Relaxed structures: InAs/MgSe0.4375Te0.5625 on InAs(110)

Each layer is strained to the substrate's lattice, and an alloy is one quasirandom cell.

Bulk MgSe0.4375Te0.5625, strained in its (110) plane (16 Mg, 7 Se and 9 Te atoms), relaxed in r2SCAN+rVV10:
32
Lattice="8.6069 0 0 0 12.172 0 0 0 8.984" pbc="T T T"
Mg 4.299 11.949 1.139
Se 2.131 4.576 1.193
Te 6.46 4.585 1.195
Mg 0.115 6.15 1.245
Se 2.121 10.588 1.178
Se 6.483 10.601 1.197
Mg 0.003 12.063 1.248
Mg 4.17 6.135 1.262
Mg 2.062 3.025 3.248
Mg 6.444 9.034 3.235
Se 0.063 1.414 3.331
Te 4.287 1.433 3.321
Se 0.034 7.68 3.311
Se 4.251 7.674 3.326
Mg 2.141 9.161 3.344
Mg 6.598 2.907 3.379
Mg 0.116 0.004 5.49
Mg 0.018 6.304 5.477
Mg 4.285 6.255 5.478
Se 2.119 10.572 5.541
Te 2.132 4.55 5.568
Te 6.475 4.591 5.561
Te 6.475 10.571 5.552
Mg 4.175 12.089 5.592
Te 0.047 1.401 7.899
Te 4.274 1.425 7.902
Mg 6.479 3.077 7.87
Te 0.037 7.631 7.901
Te 4.251 7.641 7.903
Mg 2.125 9.393 7.857
Mg 2.149 3.183 8.003
Mg 6.463 9.262 7.999

A superlattice of the two layers (32 As, 32 In, 32 Mg, 14 Se and 18 Te atoms), relaxed in r2SCAN:
128
Lattice="8.6069 0 0 0 12.172 0 0 0 35.1819" pbc="T T T"
As 2.155 10.647 1.041
As 2.153 4.557 1.071
As 6.454 4.563 1.056
As 6.451 10.666 1.09
In 0.004 6.031 1.248
In 4.299 6.042 1.229
In 0.009 12.123 1.25
In 4.294 12.13 1.275
In 6.454 3.12 3.248
In 2.151 9.186 3.225
As 4.304 1.598 3.31
As 8.606 1.595 3.292
In 2.152 3.113 3.261
As 4.306 7.669 3.286
As 8.604 7.669 3.293
In 6.456 9.196 3.26
In 4.302 0.047 5.442
In 0.001 0.051 5.435
As 2.151 4.615 5.434
As 6.455 4.615 5.424
In 0 6.14 5.443
In 4.303 6.14 5.44
As 2.151 10.692 5.403
As 6.456 10.697 5.433
As 0.001 1.567 7.595
As 4.301 1.569 7.593
In 2.151 3.095 7.59
In 6.455 3.09 7.575
As 0.001 7.662 7.594
As 4.302 7.66 7.595
In 2.151 9.186 7.571
In 6.455 9.182 7.591
In 4.302 0.045 9.742
As 2.151 4.616 9.748
As 6.456 4.618 9.725
In 0.001 6.14 9.748
As 2.151 10.692 9.739
In 0.001 0.049 9.754
In 4.303 6.139 9.752
As 6.456 10.696 9.752
As 4.306 1.577 11.884
As 8.605 1.572 11.91
In 2.151 3.097 11.903
In 6.456 3.104 11.877
As 4.306 7.643 11.922
As 8.605 7.644 11.914
In 2.151 9.167 11.893
In 6.455 9.176 11.908
In 4.301 0.082 14.05
As 6.453 4.614 14.039
As 2.155 10.722 14.028
In 0.003 0.071 14.083
As 2.154 4.617 14.067
In 0 6.143 14.089
In 4.303 6.154 14.109
As 6.452 10.716 14.053
In 6.459 2.949 16.068
In 2.148 2.978 16.117
In 2.148 9.101 16.085
In 6.46 9.074 16.102
As 0.006 1.475 16.304
As 4.297 1.479 16.265
As 0.014 7.61 16.267
As 4.29 7.612 16.301
Mg 4.299 11.972 18.238
Se 2.134 4.546 18.359
Te 6.468 4.57 18.413
Mg 4.172 6.126 18.422
Mg 0.127 6.156 18.393
Se 2.128 10.573 18.378
Se 6.479 10.576 18.351
Mg 0.005 12.073 18.371
Mg 2.041 2.992 20.409
Mg 6.455 8.998 20.4
Se 0.054 1.371 20.503
Te 4.262 1.382 20.488
Se 0.045 7.646 20.495
Se 4.259 7.645 20.506
Mg 2.153 9.135 20.545
Mg 6.577 2.841 20.566
Mg 0.011 6.247 22.646
Mg 4.289 6.228 22.649
Te 2.139 4.521 22.717
Te 6.465 4.547 22.726
Se 2.123 10.538 22.729
Te 6.485 10.541 22.707
Mg 0.126 12.14 22.654
Mg 4.181 12.038 22.761
Mg 6.463 3.027 25.027
Mg 2.131 9.343 25.029
Te 0.042 1.37 25.055
Te 4.262 1.384 25.064
Mg 2.142 3.15 25.139
Te 0.04 7.589 25.061
Te 4.262 7.607 25.063
Mg 6.471 9.224 25.142
Se 2.137 4.538 27.307
Te 6.466 4.537 27.335
Se 2.125 10.554 27.32
Se 6.481 10.567 27.322
Mg 4.297 11.921 27.292
Mg 0.12 6.105 27.384
Mg 4.18 6.084 27.387
Mg 0.007 12.02 27.38
Mg 2.039 2.985 29.347
Mg 6.455 8.986 29.347
Se 0.045 7.639 29.447
Se 4.26 7.637 29.439
Se 0.048 1.371 29.457
Te 4.264 1.385 29.49
Mg 6.576 2.855 29.515
Mg 2.153 9.125 29.476
Te 2.131 4.524 31.64
Mg 0.002 6.24 31.599
Mg 4.296 6.201 31.57
Mg 0.121 12.122 31.603
Te 6.469 4.538 31.694
Se 2.123 10.52 31.67
Te 6.488 10.516 31.659
Mg 4.189 12.012 31.751
Te 0.017 1.434 33.969
Te 4.291 1.448 34.017
Te 0.022 7.592 34.026
Te 4.275 7.594 33.989
Mg 2.14 9.344 33.984
Mg 6.465 3.146 34.086
Mg 2.145 3.179 34.078
Mg 6.457 9.254 34.124
